Relaxed point defects in Cu2MgSiSe3S (Cm)

Each is one defect in a periodic cell, named by the atoms that it adds and removes. Nearby atoms may have rearranged, and its site needn't be the most stable one. Unless it was free, the lattice is the bulk crystal's, which may come from another functional.

Si in place of one Se atom (Cu12Mg6S6Se17Si7, charge -2), relaxed in r2SCAN:
48
Lattice="3.9057 -7.9372 -5.3565 4.0168 -7.9372 5.3457 -7.9224 -7.9372 0.0108" pbc="T T T"
S -0.232 -11.894 -4.109
S 3.702 -7.992 -4.079
Mg 1.891 -11.967 -2.82
Si -1.962 -11.909 -2.794
Mg -2.195 -15.863 -2.724
Mg 1.889 -4.138 -2.651
Si 2.028 -7.867 -2.6
Se 5.933 -13.817 -1.543
Se 2.007 -14.101 -1.382
Se -1.92 -13.694 -1.355
Se -2 -10.092 -1.396
Se 1.976 -9.887 -1.379
Se -1.973 -18.03 -1.319
Se 2.004 -17.735 -1.318
Se -5.912 -9.819 -1.342
Se -2.033 -5.726 -1.337
Si 2.006 -6.165 -1.128
Cu 4.112 -17.963 -0.064
Cu 0.001 -6.033 -0.088
Cu -0.087 -1.878 -0.069
Cu -0.075 -21.998 -0.023
Cu 0.043 -14.02 0.024
Cu 4.013 -13.841 0.003
Cu -3.979 -13.715 -0.024
Cu 3.911 -10.069 0.026
Cu -3.964 -10.028 0.041
Cu -0.005 -9.847 -0.021
Cu -4.013 -5.872 0.047
Cu 0.011 -17.75 0.055
Se -3.523 -15.893 1.139
Se 0.194 -19.895 1.208
Se 4.23 -15.922 1.246
Se 0.205 -11.925 1.242
S -0.384 -7.97 1.179
Se 0.217 -3.93 1.244
S -0.049 -15.888 1.341
S 3.806 -11.962 1.276
Se -3.859 -7.959 1.308
S -4.075 -11.88 1.352
Mg 1.954 -7.19 1.482
Si -1.813 -15.946 2.618
Mg 2.085 -15.823 2.603
Si -5.846 -11.876 2.617
Mg -1.97 -11.94 2.622
Si 2.075 -11.848 2.592
Si -1.964 -8.004 2.613
Se 2.058 -9.927 3.766
Se -1.938 -14.112 3.999

Si in place of one Se atom (Cu12Mg6S6Se17Si7), relaxed in r2SCAN:
48
Lattice="3.9057 -7.9372 -5.3565 4.0168 -7.9372 5.3457 -7.9224 -7.9372 0.0108" pbc="T T T"
S 3.599 -7.935 -4.197
S -0.277 -11.846 -4.072
Mg -2.155 -15.813 -3.086
Mg 1.869 -11.943 -2.816
Si 1.951 -7.948 -2.792
Si -1.993 -11.919 -2.75
Se -1.96 -17.929 -1.476
Se 2.002 -17.683 -1.399
Se 2.03 -14.069 -1.394
Se -1.98 -13.802 -1.432
Se 5.929 -13.671 -1.368
Se -5.935 -9.775 -1.383
Se 2.004 -9.776 -1.407
Se 1.983 -6.122 -1.416
Se -2.006 -10.131 -1.288
Se -2.047 -5.796 -1.261
Cu 0.012 -14.028 -0.057
Cu 0.013 -21.896 -0.038
Cu 3.934 -17.915 0.002
Cu -0.002 -17.729 -0.037
Cu -3.959 -13.828 -0.033
Cu 3.951 -13.769 0.025
Cu 4.011 -10.045 -0.037
Cu 0.045 -9.826 0.006
Cu 0.019 -6.06 -0.02
Cu -0.015 -1.893 -0.045
Cu -3.973 -9.945 0.163
Cu -4.018 -5.935 0.241
Si -3.636 -7.967 1.08
Se 0.194 -19.825 1.211
Se -3.733 -15.899 1.217
S -4.177 -11.963 1.23
Se 0.186 -11.945 1.202
S -0.052 -7.942 1.241
Se 0.192 -3.963 1.202
S -0.167 -15.88 1.269
Se 4.082 -15.857 1.256
S 3.74 -11.91 1.282
Mg -2.057 -11.866 2.523
Mg 5.882 -11.905 2.512
Si -1.826 -7.933 2.505
Si -1.892 -15.876 2.583
Mg 1.893 -15.896 2.64
Si -5.886 -11.879 2.565
Si 1.998 -11.91 2.597
Mg 2.006 -7.902 2.576
Se -1.918 -14.035 3.947
Se 2.003 -10.085 3.971

Si in place of one Se atom (Cu12Mg6S6Se17Si7, charge +2), loosely relaxed in r2SCAN:
48
Lattice="3.9057 -7.9372 -5.3565 4.0168 -7.9372 5.3457 -7.9224 -7.9372 0.0108" pbc="T T T"
S 3.789 -7.957 -4.288
S -0.216 -11.913 -4.025
Si 2.03 -7.789 -3.1
Mg -2.084 -15.864 -2.875
Si -1.974 -11.919 -2.753
Mg 1.853 -11.763 -2.659
Se -2 -17.991 -1.407
Se 1.921 -17.691 -1.381
Se 1.914 -14.013 -1.384
Se -2.1 -13.759 -1.359
Se 5.957 -13.692 -1.379
Se -1.931 -10.081 -1.388
Se -1.846 -5.837 -1.391
Se -5.864 -9.71 -1.31
Se 2.013 -9.304 -1.227
Si 1.996 -6.674 -1.083
Cu 0.085 -21.898 -0.113
Cu 3.907 -18.095 -0.106
Cu 3.919 -13.789 -0.075
Cu 0 -1.945 -0.099
Cu -0.059 -17.805 0.021
Cu -0.095 -14.043 -0.042
Cu -3.867 -10.011 0.027
Cu 3.995 -10.05 0.014
Cu -0.012 -9.854 0.04
Cu -3.856 -5.809 -0.008
Cu -4.083 -13.847 0.065
Cu 0.113 -6.026 0.057
Se 4.155 -15.941 1.026
Se 0.182 -19.888 1.242
S -4.179 -11.9 1.242
Se 0.252 -11.948 1.174
S 3.827 -11.94 1.245
Se -3.742 -7.91 1.205
Se -3.715 -15.915 1.309
S -0.155 -15.902 1.255
S -0.186 -7.955 1.318
Se 0.143 -3.929 1.278
Mg 1.999 -15.893 2.476
Mg -2.004 -11.855 2.477
Si 2.094 -11.943 2.547
Mg -2.014 -19.71 2.562
Si -1.827 -15.843 2.615
Si -5.881 -11.89 2.589
Si -1.94 -7.908 2.6
Mg 1.945 -7.939 2.612
Se -1.809 -13.979 3.941
Se 2.025 -10.154 3.944

Si in place of one Se atom (Cu12Mg6S6Se17Si7, charge -1, atomic moments summing to 0.5 μB), relaxed in r2SCAN:
48
Lattice="3.9057 -7.9372 -5.3565 4.0168 -7.9372 5.3457 -7.9224 -7.9372 0.0108" pbc="T T T"
S -0.233 -11.848 -4.085
S 3.685 -7.941 -4.145
Mg -2.006 -15.894 -3.043
Mg 1.887 -11.971 -2.813
Si -1.939 -11.928 -2.756
Si 1.998 -7.95 -2.788
Se -1.959 -17.989 -1.431
Se 2.023 -17.695 -1.396
Se 2.045 -14.079 -1.383
Se -1.961 -13.804 -1.425
Se 5.953 -13.71 -1.361
Se -5.934 -9.776 -1.401
Se 1.99 -9.784 -1.412
Se 1.994 -6.119 -1.413
Se -2.03 -10.151 -1.304
Se -2.016 -5.752 -1.326
Cu 0.025 -14.023 -0.053
Cu 3.983 -10.024 -0.055
Cu 0.041 -21.914 -0.028
Cu 3.951 -17.905 0
Cu 0.022 -17.734 -0.037
Cu -3.943 -13.808 -0.039
Cu 3.966 -13.771 0.027
Cu 0.002 -9.803 -0.013
Cu 0.003 -6.074 -0.026
Cu 0.001 -1.889 -0.03
Cu -4.026 -9.938 0.175
Cu -4.003 -5.888 0.167
Si -3.645 -7.915 1.04
Se 0.234 -19.839 1.211
Se -3.722 -15.889 1.207
S -4.164 -11.956 1.243
Se 0.231 -11.925 1.188
Se 0.215 -3.974 1.213
S -0.14 -15.884 1.275
Se 4.126 -15.856 1.264
S 3.794 -11.884 1.252
S -0.053 -7.939 1.268
Mg 5.924 -11.908 2.5
Mg -2.021 -11.848 2.495
Si -1.893 -7.941 2.484
Si -1.877 -15.871 2.574
Si -5.861 -11.909 2.583
Si 2.065 -11.902 2.569
Mg 2.01 -7.919 2.561
Mg 1.921 -15.895 2.672
Se -1.907 -14.019 3.918
Se 2.034 -10.08 3.965

Si in place of one Se atom (Cu12Mg6S6Se17Si7, charge +1, atomic moments summing to 0.6 μB), relaxed in r2SCAN:
48
Lattice="3.9057 -7.9372 -5.3565 4.0168 -7.9372 5.3457 -7.9224 -7.9372 0.0108" pbc="T T T"
S 3.613 -7.928 -4.191
S -0.236 -11.918 -4.036
Mg -2.194 -15.827 -3.007
Mg 1.923 -11.927 -2.789
Si 1.966 -7.951 -2.789
Si -1.979 -11.937 -2.737
Se -1.925 -17.942 -1.458
Se 2.01 -17.692 -1.391
Se 2.025 -14.077 -1.399
Se -1.962 -13.799 -1.403
Se 5.938 -13.67 -1.375
Se -5.944 -9.75 -1.377
Se 2.026 -9.768 -1.39
Se 1.998 -6.117 -1.42
Se -1.956 -10.12 -1.297
Se -1.995 -5.825 -1.261
Cu -0.007 -21.88 -0.022
Cu 3.952 -17.994 0.028
Cu 0.02 -17.732 -0.013
Cu 0.035 -14.023 -0.031
Cu -3.947 -13.785 -0.018
Cu 3.957 -13.78 0.023
Cu 4.039 -10.035 -0.03
Cu 0.07 -9.823 0.02
Cu 0.063 -6.066 0.002
Cu -0.018 -1.887 -0.031
Cu -3.971 -9.946 0.053
Cu -4.019 -5.928 0.094
Si -3.629 -7.957 1.088
Se 0.219 -19.818 1.223
Se -3.722 -15.878 1.214
Se 4.108 -15.891 1.233
S -4.14 -11.906 1.233
Se 0.209 -11.947 1.205
Se 0.218 -3.958 1.199
S -0.15 -15.878 1.279
S 3.758 -11.917 1.279
S -0.036 -7.946 1.252
Mg -2.015 -11.875 2.533
Mg 5.9 -11.901 2.519
Si -1.794 -7.946 2.527
Si -1.88 -15.868 2.571
Mg 1.926 -15.901 2.612
Si -5.87 -11.877 2.564
Si 2.018 -11.914 2.598
Mg 2.024 -7.912 2.587
Se -1.938 -14.043 3.956
Se 2.014 -10.1 3.98
